Relaxed structures from a DFT study of CHC(CF3)O adsorbed on Ru(0001)

They can include metastable forms and reference structures, such as a clean host or a free molecule. Learned potentials proposed many of the starting structures, and made any amorphous part.

A slab (C3F3HORu64), relaxed in rev-vdW-DF2 with the first 32 atoms held:
72
Lattice="10.8425 0 0 -5.4212 9.3898 0 0 0 25" pbc="T T F"
Ru 0 1.565 6
Ru 2.711 1.565 6
Ru 5.421 1.565 6
Ru 8.132 1.565 6
Ru -1.355 3.912 6
Ru 1.355 3.912 6
Ru 4.066 3.912 6
Ru 6.777 3.912 6
Ru -2.711 6.26 6
Ru 0 6.26 6
Ru 2.711 6.26 6
Ru 5.421 6.26 6
Ru -4.066 8.607 6
Ru -1.355 8.607 6
Ru 1.355 8.607 6
Ru 4.066 8.607 6
Ru 1.355 0.783 8.138
Ru 4.066 0.783 8.138
Ru 6.777 0.783 8.138
Ru 9.487 0.783 8.138
Ru 0 3.13 8.138
Ru 2.711 3.13 8.138
Ru 5.421 3.13 8.138
Ru 8.132 3.13 8.138
Ru -1.355 5.477 8.138
Ru 1.355 5.477 8.138
Ru 4.066 5.477 8.138
Ru 6.777 5.477 8.138
Ru -2.711 7.825 8.138
Ru 0 7.825 8.138
Ru 2.711 7.825 8.138
Ru 5.421 7.825 8.138
Ru -1.349 3.919 10.238
Ru -2.714 6.264 10.248
Ru 0.007 1.552 10.258
Ru 2.717 1.559 10.276
Ru 5.43 1.56 10.269
Ru 8.14 1.571 10.284
Ru 1.364 3.915 10.272
Ru 4.073 3.907 10.276
Ru 6.789 3.906 10.283
Ru 0.009 6.258 10.267
Ru 2.724 6.26 10.269
Ru 5.422 6.25 10.275
Ru -4.056 8.603 10.27
Ru -1.346 8.6 10.271
Ru 1.366 8.603 10.271
Ru 4.069 8.601 10.274
Ru 9.488 0.741 12.331
Ru 1.359 0.767 12.325
Ru 4.079 0.772 12.332
Ru 6.779 0.779 12.336
Ru 2.74 3.103 12.33
Ru 5.433 3.121 12.333
Ru 4.089 5.474 12.329
Ru 6.752 5.485 12.329
Ru -2.704 7.806 12.33
Ru -0.007 7.832 12.332
Ru 2.719 7.835 12.33
Ru 5.431 7.825 12.328
Ru 0.024 3.093 12.365
Ru 8.134 3.122 12.37
Ru -1.371 5.523 12.368
Ru 1.36 5.461 12.385
C -1.142 4.13 13.858
O 1.128 4.911 14.338
H -1.959 3.623 14.437
C 0.182 3.976 14.434
F 1.637 2.494 15.612
C 0.403 3.054 15.633
F -0.506 2.048 15.675
F 0.293 3.748 16.791

A slab (C3F3HORu64), relaxed in rev-vdW-DF2 with the first 32 atoms held:
72
Lattice="10.8425 0 0 -5.4212 9.3898 0 0 0 25" pbc="T T F"
Ru 0 1.565 6
Ru 2.711 1.565 6
Ru 5.421 1.565 6
Ru 8.132 1.565 6
Ru -1.355 3.912 6
Ru 1.355 3.912 6
Ru 4.066 3.912 6
Ru 6.777 3.912 6
Ru -2.711 6.26 6
Ru 0 6.26 6
Ru 2.711 6.26 6
Ru 5.421 6.26 6
Ru -4.066 8.607 6
Ru -1.355 8.607 6
Ru 1.355 8.607 6
Ru 4.066 8.607 6
Ru 1.355 0.783 8.138
Ru 4.066 0.783 8.138
Ru 6.777 0.783 8.138
Ru 9.487 0.783 8.138
Ru 0 3.13 8.138
Ru 2.711 3.13 8.138
Ru 5.421 3.13 8.138
Ru 8.132 3.13 8.138
Ru -1.355 5.477 8.138
Ru 1.355 5.477 8.138
Ru 4.066 5.477 8.138
Ru 6.777 5.477 8.138
Ru -2.711 7.825 8.138
Ru 0 7.825 8.138
Ru 2.711 7.825 8.138
Ru 5.421 7.825 8.138
Ru 5.425 6.242 10.233
Ru 0.008 1.574 10.264
Ru 2.724 1.573 10.253
Ru 5.429 1.562 10.284
Ru 8.135 1.567 10.281
Ru -1.348 3.912 10.275
Ru 1.362 3.906 10.27
Ru 4.067 3.912 10.274
Ru 6.787 3.906 10.276
Ru -2.707 6.261 10.273
Ru 0.003 6.261 10.266
Ru 2.722 6.258 10.269
Ru -4.061 8.593 10.258
Ru -1.355 8.601 10.271
Ru 1.361 8.606 10.273
Ru 4.073 8.597 10.269
Ru 4.099 0.798 12.324
Ru 6.778 0.787 12.332
Ru 9.489 0.786 12.348
Ru 2.714 3.146 12.33
Ru 5.428 3.144 12.335
Ru 8.13 3.145 12.334
Ru 0.001 3.174 12.336
Ru -1.346 5.473 12.326
Ru 1.357 5.482 12.332
Ru 4.071 5.494 12.331
Ru 6.763 5.467 12.323
Ru 0.023 7.827 12.329
Ru 2.684 7.806 12.332
Ru 1.345 0.801 12.355
Ru -2.701 7.842 12.388
Ru 5.392 7.846 12.364
C -5.203 9.148 13.934
O -2.909 8.437 14.342
H 10.258 0.289 14.5
C -3.904 9.29 14.517
C 1.747 0.822 15.719
F 2.951 1.436 15.651
F 0.797 1.785 15.808
F 1.717 0.11 16.869

A slab (C3F3HORu64), relaxed in rev-vdW-DF2 with the first 32 atoms held:
72
Lattice="10.8425 0 0 -5.4212 9.3898 0 0 0 25" pbc="T T F"
Ru 0 1.565 6
Ru 2.711 1.565 6
Ru 5.421 1.565 6
Ru 8.132 1.565 6
Ru -1.355 3.912 6
Ru 1.355 3.912 6
Ru 4.066 3.912 6
Ru 6.777 3.912 6
Ru -2.711 6.26 6
Ru 0 6.26 6
Ru 2.711 6.26 6
Ru 5.421 6.26 6
Ru -4.066 8.607 6
Ru -1.355 8.607 6
Ru 1.355 8.607 6
Ru 4.066 8.607 6
Ru 1.355 0.783 8.138
Ru 4.066 0.783 8.138
Ru 6.777 0.783 8.138
Ru 9.487 0.783 8.138
Ru 0 3.13 8.138
Ru 2.711 3.13 8.138
Ru 5.421 3.13 8.138
Ru 8.132 3.13 8.138
Ru -1.355 5.477 8.138
Ru 1.355 5.477 8.138
Ru 4.066 5.477 8.138
Ru 6.777 5.477 8.138
Ru -2.711 7.825 8.138
Ru 0 7.825 8.138
Ru 2.711 7.825 8.138
Ru 5.421 7.825 8.138
Ru 4.077 3.916 10.245
Ru -4.064 8.596 10.247
Ru 0.005 1.551 10.271
Ru 2.714 1.564 10.266
Ru 5.426 1.564 10.268
Ru 8.135 1.561 10.273
Ru -1.355 3.912 10.278
Ru 1.37 3.914 10.27
Ru 6.784 3.908 10.273
Ru -2.704 6.256 10.273
Ru 0.005 6.259 10.273
Ru 2.717 6.255 10.268
Ru 5.423 6.259 10.274
Ru -1.352 8.603 10.267
Ru 1.357 8.606 10.264
Ru 4.073 8.605 10.268
Ru 6.797 0.782 12.326
Ru 9.463 0.768 12.333
Ru -0.015 3.138 12.325
Ru 8.117 3.129 12.333
Ru 5.435 3.151 12.322
Ru -1.362 5.49 12.333
Ru 1.355 5.505 12.333
Ru 4.06 5.471 12.33
Ru 6.775 5.478 12.335
Ru -2.721 7.802 12.322
Ru 0.01 7.807 12.326
Ru 2.707 7.827 12.333
Ru 5.423 7.832 12.33
Ru 1.338 0.813 12.364
Ru 4.067 0.782 12.373
Ru 2.676 3.128 12.365
C 1.799 2.101 14.028
O 3.837 0.893 14.441
H 0.99 2.563 14.623
C 2.783 1.489 14.844
C 2.609 1.541 16.376
F 1.392 1.056 16.727
F 2.675 2.827 16.804
F 3.545 0.834 17.022

A slab (C3F3HORu64), relaxed in rev-vdW-DF2 with the first 32 atoms held:
72
Lattice="10.8425 0 0 -5.4212 9.3898 0 0 0 25" pbc="T T F"
Ru 0 1.565 6
Ru 2.711 1.565 6
Ru 5.421 1.565 6
Ru 8.132 1.565 6
Ru -1.355 3.912 6
Ru 1.355 3.912 6
Ru 4.066 3.912 6
Ru 6.777 3.912 6
Ru -2.711 6.26 6
Ru 0 6.26 6
Ru 2.711 6.26 6
Ru 5.421 6.26 6
Ru -4.066 8.607 6
Ru -1.355 8.607 6
Ru 1.355 8.607 6
Ru 4.066 8.607 6
Ru 1.355 0.783 8.138
Ru 4.066 0.783 8.138
Ru 6.777 0.783 8.138
Ru 9.487 0.783 8.138
Ru 0 3.13 8.138
Ru 2.711 3.13 8.138
Ru 5.421 3.13 8.138
Ru 8.132 3.13 8.138
Ru -1.355 5.477 8.138
Ru 1.355 5.477 8.138
Ru 4.066 5.477 8.138
Ru 6.777 5.477 8.138
Ru -2.711 7.825 8.138
Ru 0 7.825 8.138
Ru 2.711 7.825 8.138
Ru 5.421 7.825 8.138
Ru -1.338 8.613 10.233
Ru 0.004 1.561 10.273
Ru 2.718 1.556 10.269
Ru 5.422 1.565 10.274
Ru 8.138 1.559 10.284
Ru -1.349 3.915 10.271
Ru 1.356 3.909 10.266
Ru 4.075 3.91 10.27
Ru 6.776 3.897 10.253
Ru 5.418 6.248 10.265
Ru -2.696 6.262 10.258
Ru 0.001 6.257 10.273
Ru 2.714 6.254 10.275
Ru -4.053 8.607 10.269
Ru 1.366 8.601 10.276
Ru 4.066 8.603 10.281
Ru 1.358 0.815 12.332
Ru 4.055 0.77 12.331
Ru 6.768 0.769 12.335
Ru 9.484 0.779 12.332
Ru 0.01 3.109 12.329
Ru 2.708 3.127 12.332
Ru 5.41 3.119 12.33
Ru 8.135 3.094 12.323
Ru 1.364 5.472 12.326
Ru 4.028 5.454 12.336
Ru 0.003 7.842 12.323
Ru 2.697 7.819 12.334
Ru 5.419 7.822 12.348
Ru -1.365 5.461 12.388
Ru 6.755 5.477 12.355
Ru -2.743 7.84 12.363
C -3.746 6.976 13.934
O -1.984 5.344 14.342
C -3.217 5.782 14.52
H 6.236 7.404 14.501
F 6.998 3.774 15.65
C 6.94 5.125 15.723
F 5.635 5.477 15.819
F 7.551 5.498 16.871

A slab (C3F3HORu64), relaxed in rev-vdW-DF2 with the first 32 atoms held:
72
Lattice="10.8425 0 0 -5.4212 9.3898 0 0 0 25" pbc="T T F"
Ru 0 1.565 6
Ru 2.711 1.565 6
Ru 5.421 1.565 6
Ru 8.132 1.565 6
Ru -1.355 3.912 6
Ru 1.355 3.912 6
Ru 4.066 3.912 6
Ru 6.777 3.912 6
Ru -2.711 6.26 6
Ru 0 6.26 6
Ru 2.711 6.26 6
Ru 5.421 6.26 6
Ru -4.066 8.607 6
Ru -1.355 8.607 6
Ru 1.355 8.607 6
Ru 4.066 8.607 6
Ru 1.355 0.783 8.138
Ru 4.066 0.783 8.138
Ru 6.777 0.783 8.138
Ru 9.487 0.783 8.138
Ru 0 3.13 8.138
Ru 2.711 3.13 8.138
Ru 5.421 3.13 8.138
Ru 8.132 3.13 8.138
Ru -1.355 5.477 8.138
Ru 1.355 5.477 8.138
Ru 4.066 5.477 8.138
Ru 6.777 5.477 8.138
Ru -2.711 7.825 8.138
Ru 0 7.825 8.138
Ru 2.711 7.825 8.138
Ru 5.421 7.825 8.138
Ru 0.017 6.266 10.233
Ru 8.131 1.549 10.252
Ru 0.006 1.568 10.271
Ru 2.711 1.562 10.266
Ru 5.43 1.563 10.27
Ru -1.34 3.915 10.257
Ru 1.356 3.909 10.273
Ru 4.069 3.906 10.275
Ru 6.773 3.901 10.264
Ru -2.698 6.259 10.269
Ru 2.721 6.254 10.276
Ru 5.421 6.256 10.281
Ru -4.062 8.603 10.273
Ru -1.347 8.598 10.269
Ru 1.356 8.607 10.274
Ru 4.072 8.602 10.284
Ru 9.491 0.746 12.323
Ru 1.365 0.761 12.329
Ru 4.063 0.779 12.332
Ru 6.765 0.772 12.33
Ru 2.719 3.124 12.326
Ru 5.384 3.107 12.336
Ru 1.358 5.495 12.323
Ru 4.052 5.471 12.334
Ru 6.774 5.474 12.348
Ru -0.012 7.812 12.331
Ru 2.702 7.811 12.335
Ru 5.418 7.821 12.332
Ru -2.708 7.857 12.332
Ru -0.01 3.113 12.388
Ru 8.11 3.13 12.354
Ru -1.388 5.492 12.364
C -2.393 4.628 13.933
O -0.634 2.991 14.34
C -1.869 3.429 14.515
H 7.589 5.058 14.499
F 8.345 1.418 15.638
C 8.286 2.768 15.715
F 6.981 3.12 15.81
F 8.895 3.138 16.866
